Relaxed surfaces of Mg3Ta2O8 (C2/c)

Miller indices refer to the conventional cell with roughly a = 8.9 Å, b = 8.4 Å, c = 9.6 Å, beta = 116.1°. A slab's termination, or an adsorbate's site, needn't be the most stable one. Unless it was free, the lattice is the bulk crystal's, which may come from another functional.

A (001) slab (24 Mg, 64 O and 16 Ta atoms), relaxed in r2SCAN:
104
Lattice="6.1185 0 0 0.6919 12.2173 0 0 0 31.9309" pbc="T T F"
O 4.015 5.6 7.914
O 4.361 11.709 7.914
O 0.878 1.671 8.333
O 1.224 7.78 8.333
Mg 5.343 0.428 8.481
Mg 5.689 6.537 8.481
O 1.106 5.177 8.622
O 1.452 11.286 8.622
Ta 2.221 0.297 8.701
Ta 2.567 6.406 8.701
O 3.687 1.877 8.768
O 4.033 7.986 8.768
Mg 0.847 3.386 9.297
Mg 1.193 9.494 9.297
O 5.242 3.562 10.428
O 5.587 9.671 10.428
O 2.536 0.386 10.575
Ta 3.986 2.188 10.594
O 2.882 6.495 10.575
Ta 4.332 8.297 10.594
O 5.291 0.701 10.73
O 5.637 6.81 10.73
O 2.245 3.226 10.76
O 2.591 9.335 10.76
Mg 5.006 5.134 11.593
Mg 5.352 11.242 11.593
Mg 0.97 0.557 11.739
Mg 1.316 6.666 11.739
O 0.752 4.922 12.422
O 1.098 11.031 12.422
O 3.623 2.216 12.584
O 3.969 8.325 12.584
Ta 1.968 3.515 12.751
Ta 2.314 9.624 12.751
O 3.564 4.928 12.914
O 3.91 11.037 12.914
O 0.733 2.084 12.95
O 1.079 8.192 12.95
Mg 5.095 2.021 13.852
Mg 5.441 8.13 13.852
O 4.918 0.242 14.696
O 2.23 3.716 14.699
O 5.264 6.35 14.696
O 2.576 9.824 14.699
Ta 3.767 5.191 14.86
Ta 4.113 11.299 14.86
O 4.954 3.516 15.081
O 5.3 9.625 15.081
O 2.113 0.401 15.247
O 2.459 6.509 15.247
Mg 0.667 6.093 15.925
Mg 1.013 12.202 15.925
Mg 2.072 2.277 16.006
Mg 2.418 8.385 16.006
O 0.28 1.861 16.684
O 0.626 7.969 16.684
O 3.903 4.854 16.85
O 4.249 10.963 16.85
Ta 5.091 3.179 17.071
Ta 5.437 9.288 17.071
O 3.594 2.02 17.235
O 0.509 4.655 17.231
O 3.94 8.128 17.235
O 0.855 10.763 17.231
Mg 3.416 0.24 18.079
Mg 3.762 6.349 18.079
O 1.661 0.178 18.98
O 5.293 3.442 19.017
O 2.006 6.287 18.98
O 5.639 9.551 19.017
Ta 0.771 4.855 19.18
Ta 1.117 10.964 19.18
O 4.889 0.045 19.347
O 5.235 6.154 19.347
O 1.987 3.448 19.509
O 2.333 9.557 19.509
Mg 1.423 1.705 20.192
Mg 1.769 7.813 20.192
Mg 3.851 3.236 20.338
Mg 4.197 9.345 20.338
O 3.221 1.561 21.201
O 0.494 5.144 21.171
O 3.567 7.669 21.201
O 0.84 11.253 21.171
Ta 4.526 0.073 21.337
Ta 4.871 6.182 21.337
O 5.976 1.875 21.355
O 6.322 7.984 21.355
O 3.616 4.808 21.503
O 3.962 10.917 21.503
Mg 1.892 4.984 22.634
Mg 2.238 11.093 22.634
O 4.824 0.384 23.163
Ta 0.172 1.965 23.23
O 5.17 6.493 23.163
Ta 0.518 8.073 23.23
O 1.633 3.193 23.309
O 1.979 9.302 23.309
Mg 3.169 1.833 23.45
Mg 3.514 7.942 23.45
O 1.515 0.59 23.598
O 1.861 6.699 23.598
O 4.842 2.77 24.017
O 5.188 8.878 24.017

A (010) slab (18 Mg, 48 O and 12 Ta atoms), relaxed in r2SCAN:
78
Lattice="8.8941 0 0 4.0622 8.5661 0 0 0 27.0133" pbc="T T F"
O 4.253 0.741 8.134
O 6.672 3.542 8.134
O 4.489 5.493 8.245
O 10.498 7.356 8.245
Mg 2.193 0.786 8.265
O 9.046 1.117 8.34
O 1.879 3.166 8.34
Mg 8.732 3.497 8.265
O 8.356 5.52 8.314
O 6.631 7.329 8.314
Ta 6.263 5.382 8.638
Ta 8.724 7.467 8.638
Mg 5.463 2.142 8.9
Mg 3.047 6.425 9.121
Ta 8.647 1.044 10.145
Ta 2.279 3.239 10.145
O 6.763 1.253 10.223
O 4.162 3.03 10.223
O 1.981 1.218 10.279
O 8.945 3.065 10.279
O 6.311 5.133 10.48
O 11.039 5.18 10.451
O 3.948 7.669 10.451
O 8.676 7.716 10.48
Mg 3.077 0.029 11.349
Mg 7.848 4.254 11.349
Mg 5.928 0.148 11.632
Mg 4.998 4.135 11.632
O 8.963 0.888 12.219
O 1.962 3.395 12.219
Ta 10.724 5.381 12.531
O 3.952 5.526 12.497
O 8.829 5.496 12.485
O 11.036 7.323 12.497
O 6.158 7.353 12.485
Ta 4.263 7.468 12.531
O 4.375 0.827 12.612
O 6.55 3.456 12.612
Mg 1.016 2.142 13.392
Mg 7.494 6.425 13.621
O 10.853 5.11 14.402
O 4.134 7.739 14.402
Ta 4.246 1.098 14.482
O 2.351 1.213 14.528
O 6.368 1.243 14.517
O 4.558 3.04 14.517
O 8.574 3.07 14.528
Ta 6.679 3.185 14.482
O 6.547 5.171 14.795
O 8.441 7.678 14.795
Mg 3.512 4.431 15.382
Mg 11.476 8.418 15.382
Mg 9.555 4.312 15.664
Mg 5.432 8.537 15.664
O 8.727 0.85 16.534
O 2.198 3.433 16.534
O 4.561 0.897 16.562
O 6.364 3.386 16.562
O 8.459 5.501 16.734
O 6.529 7.348 16.734
O 4.347 5.536 16.791
O 10.64 7.313 16.791
Ta 6.231 5.327 16.868
Ta 8.757 7.522 16.868
Mg 5.463 2.142 17.893
Mg 3.047 6.425 18.113
Ta 8.679 1.099 18.375
Ta 2.246 3.184 18.375
O 1.878 1.237 18.7
O 9.047 3.046 18.7
Mg 8.671 5.069 18.748
O 6.631 5.4 18.673
O 8.357 7.449 18.673
Mg 6.316 7.78 18.748
O 6.905 1.21 18.769
O 4.02 3.073 18.769
O 10.731 5.024 18.88
O 4.256 7.825 18.88

A (110) slab (12 Mg, 32 O and 8 Ta atoms), relaxed in r2SCAN:
52
Lattice="6.1185 0 0 2.9525 9.009 0 0 0 25.5917" pbc="T T F"
O 2.145 2.386 7.657
O 5.519 3.211 7.672
O 0.158 0.203 8.04
O 6.36 8.529 8.126
Mg 4.552 7.952 8.305
Mg 3.825 2.668 8.533
Mg 6.374 5.108 8.494
Ta 6.729 2.066 8.563
O 4.693 6.042 8.694
O 7.945 6.408 9.048
Ta 7.71 8.437 9.349
O 4.884 1.41 9.805
O 6.746 3.747 9.77
O 3.394 3.919 9.989
Ta 3.503 5.842 10.197
O 1.624 1.605 10.325
O 3.471 7.899 10.253
O 6.649 8.154 10.922
Mg 4.841 8.916 11.242
Ta 1.777 3.377 11.325
O 2.043 5.333 11.614
O 4.767 5.967 11.626
Mg 4.865 2.106 11.671
Mg 6.673 6.528 12.042
O 3.098 2.583 12.434
O 6.371 3.201 12.438
O 1.662 0.133 13.153
O 4.935 0.751 13.158
Mg 4.313 5.815 13.55
Mg 3.168 1.228 13.921
O 6.218 6.376 13.966
O 2.824 7.01 13.977
Mg 6.145 3.426 14.349
Ta 3.09 8.966 14.267
O 4.336 4.189 14.67
O 6.409 1.729 15.267
O 7.515 4.443 15.339
Ta 7.483 6.501 15.395
O 7.591 8.423 15.603
O 3.149 1.924 15.787
O 4.24 8.595 15.822
Ta 3.276 3.905 16.242
O 3.041 5.934 16.544
O 6.292 6.3 16.898
Ta 1.305 1.267 17.029
Mg 4.208 0.665 17.059
Mg 4.611 7.234 17.098
Mg 6.433 4.391 17.287
O 4.626 3.813 17.465
O 1.757 3.13 17.551
O 2.515 0.122 17.919
O 5.888 0.948 17.935

A (021) slab (18 Mg, 48 O and 12 Ta atoms), relaxed in r2SCAN:
78
Lattice="8.8941 0 0 -0.3848 9.5413 0 0 0 27.2969" pbc="T T F"
O 8.203 8.453 7.716
Mg 8.648 0.798 8.54
O 6.592 1.005 8.567
O 1.792 0.781 8.661
O 8.511 5.478 8.708
Mg 5.302 8.911 9.026
Ta 8.269 7.327 9.13
O 8.331 2.629 9.548
O 4.463 2.726 9.54
O 6.354 7.378 9.511
O 1.465 7.467 9.495
Ta 6.217 2.391 9.872
Mg 2.649 6.081 10.051
Ta 1.761 9.334 10.113
O 3.695 9.013 10.161
O 1.737 4.404 10.256
O -0.343 9.124 10.269
Ta 8.697 4.348 10.355
O 6.616 4.217 10.517
Mg 3.014 3.006 10.771
Mg 6.171 6.147 11.084
O 8.294 6.283 11.093
O 6.21 1.231 11.337
O 4.123 6.027 11.278
O 2.151 1.348 11.395
Mg 7.796 0.111 11.715
Mg 4.505 9.322 11.969
O 1.572 8.486 12.208
O 8.715 3.885 12.257
O 6.145 8.262 12.341
O 3.917 3.54 12.496
Mg 0.548 6.827 12.559
Ta 3.85 5.484 13.104
O 6.033 5.609 13.126
Ta 1.803 0.586 13.237
O 8.806 0.752 13.25
O 1.972 5.583 13.195
O 3.936 0.734 13.374
Mg 7.133 4.009 13.436
Mg 0.991 3.969 13.861
O 4.189 7.244 13.923
O 8.213 7.225 14.047
O 6.152 2.395 14.101
Ta 6.322 7.392 14.059
O 2.091 2.369 14.171
Ta 4.275 2.493 14.192
Mg 7.576 1.151 14.738
O 4.208 4.437 14.8
O 8.304 4.093 15.039
O 1.594 9.257 14.956
O 6.167 9.033 15.089
Mg 3.235 8.197 15.328
Mg 0.328 7.867 15.582
O 5.973 6.63 15.902
O 4.001 1.951 16.019
O 1.915 6.746 15.96
O 8.724 1.695 16.204
Mg 1.954 1.831 16.213
Mg 5.11 4.972 16.526
O 1.508 3.761 16.78
Ta 8.322 3.63 16.942
O 6.388 3.574 17.041
O 8.083 8.395 17.028
O 4.045 8.506 17.136
Mg 5.475 1.897 17.246
Ta 5.978 8.184 17.184
Ta 1.908 5.587 17.425
O -0.206 5.349 17.749
O 6.66 0.511 17.802
O 1.771 0.599 17.786
O 3.661 5.252 17.757
Ta 8.75 0.651 18.167
Mg 2.438 8.608 18.271
O 8.507 2.499 18.589
O 6.333 7.197 18.636
O 1.532 6.973 18.73
Mg 8.371 7.18 18.757
O 8.431 9.066 19.58
